Relaxed surfaces of MgBeS2 (Pna21)

Miller indices refer to the conventional cell with roughly a = 6.3 Å, b = 7.7 Å, c = 6.0 Å. A slab's termination, or an adsorbate's site, needn't be the most stable one. Unless it was free, the lattice is the bulk crystal's, which may come from another functional.

A (010) slab (8 Be, 8 Mg and 16 S atoms), relaxed in r2SCAN:
32
Lattice="6.0437 0 0 0 6.3837 0 0 0 27.8719" pbc="T T F"
S 5.497 5.752 7.105
S 2.064 3.454 7.434
Mg 3.195 5.523 7.653
Be 0.161 4.008 7.781
Mg 6.017 0.591 9.124
S 5.098 2.841 9.058
Be 2.941 2.726 9.181
S 2.412 0.652 9.398
S 2.382 3.856 10.932
Be 3.004 5.915 11.114
Mg 5.976 3.768 11.161
S 5.129 6.041 11.244
S 2.096 0.349 12.832
Be 6.018 0.459 12.985
Mg 2.966 2.608 12.961
S 5.41 2.51 13.181
S 5.41 5.702 14.691
Be 6.018 3.651 14.887
Mg 2.966 5.8 14.911
S 2.096 3.541 15.04
S 5.129 2.849 16.628
Mg 5.976 0.576 16.711
Be 3.004 2.723 16.758
S 2.382 0.664 16.94
S 2.412 3.844 18.474
Mg 6.017 3.783 18.748
Be 2.941 5.918 18.691
S 5.098 6.033 18.814
Be 0.161 0.816 20.091
Mg 3.195 2.331 20.219
S 2.064 0.263 20.438
S 5.497 2.56 20.767

A (010) slab (8 Be, 8 Mg and 16 S atoms), relaxed in r2SCAN:
32
Lattice="6.0437 0 0 0 6.3837 0 0 0 27.8563" pbc="T T F"
S 2.091 0.31 7.1
S 5.502 2.584 7.416
Mg 3.134 2.371 7.563
Be 0.256 0.743 7.758
S 5.409 5.742 9.022
Be 6.02 3.651 9.147
Mg 2.939 5.809 9.18
S 2.099 3.553 9.393
S 5.115 2.85 10.917
Mg 5.97 0.581 11.093
Be 2.996 2.721 11.119
S 2.386 0.662 11.256
S 2.385 3.858 12.818
Mg 5.98 3.77 13.003
Be 2.984 5.913 12.968
S 5.102 6.028 13.162
S 2.08 0.356 14.695
Be 6.006 0.471 14.888
Mg 2.958 2.613 14.853
S 5.407 2.526 15.038
S 5.408 5.722 16.6
Be 6.018 3.662 16.737
Mg 2.949 5.803 16.764
S 2.093 3.534 16.939
S 5.121 2.83 18.463
Mg 5.961 0.575 18.677
Be 2.998 2.732 18.709
S 2.387 0.642 18.834
Be 3.278 5.641 20.098
Mg 0.112 4.012 20.294
S 2.48 3.8 20.441
S 5.113 6.074 20.756

A (110) slab (12 Be, 12 Mg and 24 S atoms), relaxed in r2SCAN with the first 19 atoms held:
48
Lattice="6.0437 0 0 0 9.8836 0 0 0 28.4243" pbc="T T F"
S 5.143 8.612 11.517
Be 0.002 4.333 12.034
S 2.121 4.126 12.056
Be 3.024 2.276 12.543
S 5.143 2.483 12.521
S 2.121 7.881 13.06
Be 0.002 7.825 13.26
S 5.441 5.787 13.493
Mg 2.994 5.691 13.692
S 2.419 1.709 14.515
Mg 6.016 1.497 14.576
S 5.441 9.023 14.936
Mg 2.994 9.235 14.874
Mg 6.016 5.041 15.759
S 2.419 4.946 15.957
Be 3.024 2.908 16.19
S 5.143 2.852 16.391
S 2.121 8.249 16.929
Be 0.002 8.456 16.907
S 2.116 0 7.141
S 5.124 8.225 7.6
Be 0.194 0.007 7.691
S 2.11 3.827 8.087
Be 3.178 8.47 8.06
S 5.435 1.675 8.647
Mg 2.936 1.658 8.689
Be 0.319 3.513 8.814
Mg 5.997 7.265 9.631
S 2.419 7.461 9.686
Mg 2.969 5.059 9.936
S 5.439 4.891 10.049
Mg 6.026 0.901 10.931
S 2.434 0.846 11.041
Be 3.021 8.691 11.339
Be 3.036 6.412 17.397
S 5.158 6.59 17.429
S 2.119 2.131 17.94
Be 6.024 2.121 18.185
S 5.452 0.04 18.356
Mg 3.006 9.827 18.574
Mg 3.247 3.598 19.444
S 2.41 5.864 19.406
Mg 5.983 5.556 19.566
S 5.518 3.192 19.899
Mg 0.155 8.887 20.433
Be 3.313 7.331 20.604
S 2.489 9.152 20.827
S 5.132 6.975 21.321

A (100) slab (8 Be, 8 Mg and 16 S atoms), relaxed in r2SCAN:
32
Lattice="6.0437 0 0 0 7.5455 0 0 0 25.234" pbc="T T F"
S 5.533 4.86 7.104
S 5.132 0.762 7.372
Mg 3.239 4.754 7.551
Be 3.241 0.891 7.886
Be 5.949 6.574 8.223
S 2.103 6.776 8.185
Mg 5.963 2.823 8.317
S 2.397 2.662 8.501
S 5.394 6.438 10.345
Mg 2.95 6.63 10.499
Be 3.002 2.841 10.586
S 5.112 3.004 10.641
S 2.075 4.553 11.389
Be 5.99 4.734 11.47
Mg 5.963 0.925 11.575
S 2.37 1.132 11.698
S 5.392 4.904 13.536
Mg 2.941 4.698 13.659
S 5.097 0.78 13.845
Be 2.968 0.962 13.764
Be 6.024 6.614 14.648
S 2.09 6.777 14.593
Mg 5.972 2.857 14.735
S 2.373 2.665 14.889
S 5.419 6.434 16.733
Mg 2.941 6.596 16.917
Be 2.927 2.802 17.011
S 5.125 3.003 17.049
Be 0.219 4.664 17.348
Mg 0.217 0.981 17.683
S 2.11 4.535 17.862
S 2.511 1.088 18.13

A (210) slab (16 Be, 16 Mg and 32 S atoms), relaxed in r2SCAN with the first 23 atoms held:
64
Lattice="6.0437 0 0 0 16.3857 0 0 0 25.8415" pbc="T T F"
S 2.121 1.908 10.908
Mg 2.994 16.016 10.861
Be 0.002 1.795 11.083
Be 3.024 6.148 11.688
S 5.143 6.352 11.729
S 2.121 8.058 11.773
Be 0.002 8.263 11.813
Be 3.024 12.615 12.418
S 5.143 12.502 12.593
Mg 6.016 14.78 12.641
S 2.419 14.63 12.802
S 5.441 2.441 13.039
Mg 2.994 2.662 13.044
Mg 6.016 4.799 13.397
S 2.419 5.02 13.402
S 5.441 9.217 13.639
Mg 2.994 9.066 13.8
S 2.121 11.345 13.848
Be 0.002 11.232 14.023
Be 3.024 15.584 14.628
S 2.121 1.109 14.712
S 5.143 15.788 14.669
Be 0.002 1.314 14.753
S 5.557 16.3 7.065
Mg 3.276 0.343 7.464
S 2.519 2.616 7.455
S 5.498 6.669 7.738
Mg 0.265 2.009 7.836
S 2.093 8.875 7.918
Mg 3.159 6.779 8.167
Be 0.259 8.35 8.506
S 5.154 13.258 8.671
S 2.146 15.015 8.779
Be 5.994 15.169 8.776
Be 3.251 13.353 9.174
Be 3.02 3.156 9.417
S 5.151 3.067 9.652
Mg 6.021 5.346 9.681
S 2.427 5.18 9.859
Mg 2.961 9.608 10.029
S 5.436 9.402 10.092
Mg 5.986 11.805 10.385
S 2.417 11.986 10.463
S 5.445 16.157 10.683
Be 2.99 5.617 15.407
S 5.132 5.535 15.547
S 2.415 7.682 15.728
Mg 5.995 7.82 15.653
S 5.421 11.884 15.961
Mg 2.95 12.07 16.053
S 2.408 14.46 16.349
Mg 5.98 14.235 16.402
Be 0.213 4.137 16.484
S 5.433 2.265 16.596
Mg 2.944 2.213 16.774
S 2.113 4.464 16.892
Be 3.18 8.98 17.14
Be 0.14 10.454 17.233
S 5.116 8.825 17.661
S 2.087 10.561 17.729
Be 3.296 15.513 17.922
Mg 0.187 0.641 18.266
S 5.121 14.964 18.515
S 2.507 0.807 18.69

A (320) slab (24 Be, 24 Mg and 48 S atoms), relaxed in r2SCAN with the first 48 atoms held:
96
Lattice="6.0437 0 0 0 25.9888 0 0 0 25.9161" pbc="T T F"
S 5.441 16.775 10.9
S 2.121 18.913 10.867
Mg 2.994 10.194 11.05
S 2.121 25.121 11.03
Be 0.002 25.329 11.047
Mg 6.016 5.909 11.132
S 5.441 9.975 11.07
S 2.419 12.578 11.139
Mg 2.994 16.643 11.077
Be 0.002 18.82 11.054
Be 3.024 3.733 11.156
Mg 6.016 12.358 11.159
Be 3.024 23.213 11.162
S 5.143 23.42 11.179
S 5.143 3.64 11.342
S 2.419 5.778 11.309
S 2.121 2.632 12.72
S 5.441 0.494 12.753
Mg 2.994 0.363 12.93
Be 0.002 2.54 12.907
S 2.121 8.841 12.883
Be 0.002 9.048 12.901
S 5.441 19.683 12.924
Mg 2.994 19.903 12.903
Be 3.024 6.932 13.016
S 5.143 7.14 13.033
Be 3.024 13.441 13.009
Mg 6.016 15.618 12.986
Mg 6.016 22.067 13.013
S 2.419 22.286 12.992
S 5.143 13.348 13.196
S 2.419 15.486 13.163
S 5.441 10.202 14.607
S 2.121 12.341 14.574
S 2.121 18.549 14.737
S 5.441 3.403 14.777
Mg 2.994 3.622 14.757
S 2.419 6.006 14.846
Mg 2.994 10.071 14.784
Be 0.002 12.248 14.76
Be 0.002 18.757 14.754
Mg 6.016 25.326 14.839
Mg 6.016 5.786 14.866
Be 3.024 16.641 14.869
S 5.143 16.848 14.886
Be 3.024 23.149 14.863
S 5.143 23.057 15.049
S 2.419 25.195 15.016
S 2.105 25.494 7.118
S 5.534 23.261 7.204
S 2.124 5.749 7.299
S 5.13 4.018 7.425
Mg 3.212 23.47 7.603
Be 0.199 5.639 7.823
Be 0.279 25.017 7.771
Be 3.183 4.179 7.911
S 2.137 9.309 8.991
Mg 2.964 0.477 9.13
S 5.433 7.107 9.06
S 5.436 0.265 9.208
Mg 5.986 2.67 9.235
Mg 2.931 7.059 9.164
S 2.136 15.441 9.161
S 2.412 2.869 9.302
S 5.158 13.664 9.294
Mg 5.973 22.074 9.265
S 5.155 19.828 9.44
S 2.419 22.045 9.447
Be 0.332 8.87 9.596
Be 3.208 13.862 9.733
Be 0.197 15.312 9.671
Be 3.252 20.199 9.778
Be 0.246 2.186 16.198
Be 3.304 7.224 16.301
Mg 3.252 13.484 16.336
S 2.135 22.049 16.433
Mg 0.155 8.809 16.467
S 5.458 19.926 16.463
S 2.157 2.343 16.633
S 5.53 13.008 16.662
S 2.409 15.72 16.718
Mg 3.012 19.785 16.656
Be 0.004 21.993 16.675
Be 2.98 0.432 16.786
S 5.178 0.583 16.781
Mg 5.975 15.397 16.779
S 5.14 6.745 16.904
S 2.494 8.981 16.874
Mg 3.294 23.328 18.101
Be 3.318 16.937 18.166
Mg 0.166 18.492 18.287
Mg 0.261 25.019 18.286
S 5.545 22.763 18.557
S 2.542 25.5 18.62
S 2.496 18.681 18.733
S 5.14 16.446 18.786

A (120) slab (16 Be, 16 Mg and 32 S atoms), relaxed in r2SCAN:
64
Lattice="6.0437 0 0 0 14.8304 0 0 0 25.6146" pbc="T T F"
S 2.109 14.728 7.068
S 2.486 3.899 7.246
S 2.097 10.819 7.353
S 2.5 7.403 7.514
Mg 0.173 7.469 7.727
Mg 0.237 3.679 7.837
Be 0.227 11.066 7.902
Be 0.327 14.683 7.861
Mg 2.949 1.77 8.311
Mg 2.915 12.851 8.338
S 5.417 12.901 8.302
Be 2.951 5.565 8.432
Be 2.911 9.241 8.444
S 5.11 9.472 8.427
S 5.413 1.544 8.569
S 5.118 5.573 8.71
S 2.082 5.402 10.409
S 2.359 9.384 10.55
Be 6.03 1.702 10.648
Be 6.022 5.42 10.641
S 2.1 1.528 10.656
Mg 5.962 9.208 10.74
Mg 5.978 12.936 10.723
S 2.386 12.918 10.803
S 5.41 3.562 11.512
Mg 2.941 7.282 11.648
S 5.102 0.131 11.695
Mg 2.956 3.538 11.705
Be 2.949 11.075 11.717
Be 2.975 14.766 11.729
S 5.387 7.093 11.824
S 5.067 11.073 11.983
S 2.045 10.91 13.631
S 2.365 0.059 13.79
Mg 5.977 3.614 13.91
S 2.08 7.022 13.919
Be 5.997 7.217 13.886
Be 5.97 10.908 13.898
Mg 5.963 14.701 13.967
S 2.388 3.59 14.103
S 5.408 9.065 14.811
Mg 2.956 9.047 14.891
Mg 2.94 12.774 14.874
Be 3 1.732 14.973
Be 3.008 5.45 14.967
S 5.122 5.624 14.959
S 5.381 12.599 15.065
S 5.104 1.75 15.205
S 2.096 1.58 16.904
S 2.391 5.608 17.045
Be 5.972 1.588 17.183
S 2.088 12.511 17.188
Be 5.933 12.742 17.17
Mg 5.97 5.383 17.304
S 2.396 9.082 17.312
Mg 5.936 9.132 17.277
Be 3.249 10.917 17.713
Mg 3.258 3.474 17.777
Be 3.349 7.3 17.753
Mg 3.195 14.514 17.888
S 5.522 14.58 18.1
S 5.119 11.164 18.262
S 5.508 3.253 18.369
S 5.13 7.255 18.546

A (110) slab (24 Be, 24 Mg and 48 S atoms), relaxed in r2SCAN:
96
Lattice="6.0437 0 0 0 19.7673 0 0 0 29.4504" pbc="T T F"
S 2.095 0.004 7.137
S 5.1 18.106 7.588
Be 0.176 0.001 7.696
S 2.096 3.823 8.089
S 2.057 13.599 8.12
Be 3.155 18.354 8.051
S 5.463 11.437 8.622
Mg 2.918 1.658 8.694
S 5.419 1.663 8.663
Be 0.317 3.493 8.827
Be 0.229 13.269 8.845
Mg 3.121 11.669 8.986
S 2.48 7.529 9.565
Mg 5.964 17.105 9.604
S 2.385 17.337 9.669
Mg 2.947 5.159 9.888
Mg 2.932 14.942 9.901
Mg 0.211 7.134 10.027
S 5.401 14.748 10.046
S 5.412 4.864 10.055
Mg 5.993 0.867 10.945
Mg 5.987 10.779 10.879
S 2.409 0.829 11.036
S 2.392 10.683 11.095
Be 2.974 8.605 11.277
Be 2.995 18.554 11.337
S 5.111 8.592 11.526
S 5.119 18.44 11.499
S 2.11 4.139 12.014
S 2.096 14.012 12.032
Be 6.015 14.21 12.045
Be 6.039 4.311 12.069
Be 2.99 2.276 12.513
S 5.119 2.472 12.53
Be 2.992 12.156 12.537
S 5.113 12.358 12.523
S 2.089 7.876 13.073
S 2.091 17.773 13.071
Be 6.021 7.822 13.284
Be 6.016 17.695 13.261
S 5.419 5.774 13.502
S 5.419 15.661 13.502
Mg 2.965 5.684 13.676
Mg 2.97 15.574 13.668
S 2.388 1.72 14.503
S 2.383 11.597 14.509
Mg 5.992 1.484 14.584
Mg 5.981 11.377 14.575
S 5.405 9.019 14.941
Mg 2.96 9.239 14.876
S 5.41 18.896 14.947
Mg 2.97 19.132 14.867
Mg 5.992 5.042 15.782
Mg 5.987 14.932 15.775
S 2.397 4.955 15.949
S 2.397 14.842 15.949
Be 2.994 2.92 16.189
Be 2.999 12.794 16.166
S 5.113 2.843 16.379
S 5.111 12.74 16.378
S 2.092 8.258 16.927
Be 6.013 8.46 16.914
S 2.098 18.144 16.921
Be 6.012 18.34 16.938
Be 2.994 6.406 17.405
S 5.118 6.604 17.419
Be 3.017 16.305 17.382
S 5.132 16.477 17.437
S 2.09 12.024 17.925
S 2.097 2.175 17.951
Be 6.017 2.062 18.113
Be 5.996 12.011 18.173
S 5.431 0.02 18.414
S 5.414 9.933 18.355
Mg 2.972 19.749 18.505
Mg 2.965 9.837 18.572
S 2.379 5.868 19.405
Mg 3.233 13.482 19.424
S 2.391 15.752 19.396
Mg 5.954 5.674 19.55
Mg 5.969 15.457 19.563
S 5.407 3.279 19.781
Mg 2.942 3.51 19.846
S 5.501 13.087 19.885
Mg 0.099 8.946 20.465
Be 3.25 7.347 20.605
Be 3.339 17.123 20.624
S 2.442 9.179 20.828
S 2.397 18.953 20.788
Mg 5.94 18.957 20.756
S 5.079 7.017 21.33
Be 0.133 2.262 21.399
S 5.117 16.792 21.361
Be 3.197 0.848 21.755
S 2.078 2.509 21.862
S 5.117 0.845 22.313

A (210) slab (32 Be, 32 Mg and 64 S atoms), relaxed in r2SCAN:
128
Lattice="6.0437 0 0 0 32.7713 0 0 0 26.4411" pbc="T T F"
S 5.52 32.707 7.101
Mg 3.238 0.359 7.507
S 2.476 2.629 7.503
S 5.448 6.631 7.748
S 5.512 23.067 7.709
Mg 0.223 2.022 7.89
S 2.039 8.842 7.902
S 2.083 25.299 7.896
Mg 3.109 6.75 8.175
Mg 3.194 23.234 8.153
Be 0.213 8.314 8.508
Be 0.258 24.743 8.489
S 5.069 13.281 8.694
S 5.113 29.663 8.659
S 2.058 15 8.768
S 2.109 31.428 8.836
Be 5.957 31.57 8.804
Be 3.127 13.375 9.218
Be 3.222 29.767 9.206
Be 0.125 14.851 9.305
Be 2.973 3.157 9.466
S 5.105 19.377 9.517
Mg 5.953 21.625 9.6
S 5.101 3.056 9.717
Mg 5.971 5.334 9.704
S 2.392 21.601 9.81
S 2.376 5.176 9.895
Be 3.209 19.724 9.944
Mg 2.918 9.6 9.998
Mg 2.952 26.044 10
S 5.386 9.367 10.093
S 5.419 25.801 10.061
Mg 5.948 11.755 10.34
Mg 5.977 28.199 10.337
S 2.368 11.946 10.495
S 2.394 28.395 10.494
Mg 2.955 16.044 10.746
S 5.42 16.145 10.728
S 5.398 32.536 10.725
S 2.083 18.325 10.885
Mg 2.948 32.43 10.933
S 2.069 1.917 10.965
Be 5.983 18.218 11.002
Be 5.99 1.776 11.156
Be 2.974 6.149 11.718
S 5.094 6.358 11.741
Be 3.004 22.579 11.658
S 5.125 22.737 11.656
S 2.105 24.488 11.726
S 2.081 8.072 11.751
Be 6.018 24.653 11.78
Be 6.003 8.269 11.853
S 5.121 12.474 12.54
Be 2.996 12.61 12.455
S 5.133 28.872 12.547
Be 3.013 28.999 12.473
Mg 5.988 14.755 12.684
Mg 5.982 31.152 12.664
S 2.404 14.648 12.757
S 2.391 31.014 12.841
S 5.393 18.821 13
S 5.396 2.429 13.104
Mg 2.943 2.667 13.106
Mg 2.948 19.032 13.062
Mg 5.964 21.179 13.335
S 2.374 21.418 13.337
Mg 5.97 4.815 13.379
S 2.371 5.026 13.442
S 5.413 25.604 13.6
S 5.426 9.199 13.684
Mg 2.966 9.092 13.757
Mg 2.96 25.466 13.778
S 2.099 11.373 13.901
S 2.111 27.747 13.894
Be 6.018 11.237 13.986
Be 6.035 27.62 13.968
Be 2.981 15.578 14.588
S 5.103 15.775 14.69
S 2.072 17.489 14.7
Be 5.995 17.697 14.724
Be 2.997 31.965 14.661
S 5.127 32.131 14.716
S 2.103 1.11 14.785
Be 6.025 1.268 14.783
Be 2.968 22.071 15.286
Be 2.961 5.629 15.439
S 5.091 21.93 15.476
Mg 5.969 24.188 15.508
S 5.105 5.522 15.556
S 2.398 7.701 15.713
Mg 5.977 7.803 15.695
S 2.377 24.083 15.716
S 5.39 11.901 15.946
S 5.416 28.224 15.947
Mg 2.926 12.092 16.101
Mg 2.955 28.419 16.104
S 2.364 14.479 16.349
Mg 5.94 14.247 16.443
Mg 5.973 30.575 16.442
S 2.397 30.817 16.38
Be 0.187 4.123 16.498
S 5.398 18.671 16.546
S 5.414 2.245 16.631
Mg 2.949 18.513 16.737
S 2.079 20.791 16.724
Mg 2.931 2.222 16.841
S 2.083 4.47 16.924
Be 5.995 20.69 16.975
Be 3.147 8.996 17.137
Be 0.105 10.472 17.223
Be 0.2 26.852 17.235
Be 2.935 25.048 17.638
S 5.131 25.19 17.605
S 5.08 8.847 17.673
S 2.047 10.566 17.747
S 2.091 26.955 17.783
Be 3.235 15.533 17.933
Be 3.28 31.875 17.952
Mg 0.172 0.613 18.288
Mg 0.087 17.097 18.266
S 5.061 15.005 18.539
S 5.105 31.319 18.546
Mg 3.245 21.824 18.551
S 2.49 0.78 18.732
S 2.426 17.216 18.693
S 5.497 21.218 18.938
Mg 0.216 23.488 18.934
S 2.498 23.911 19.34
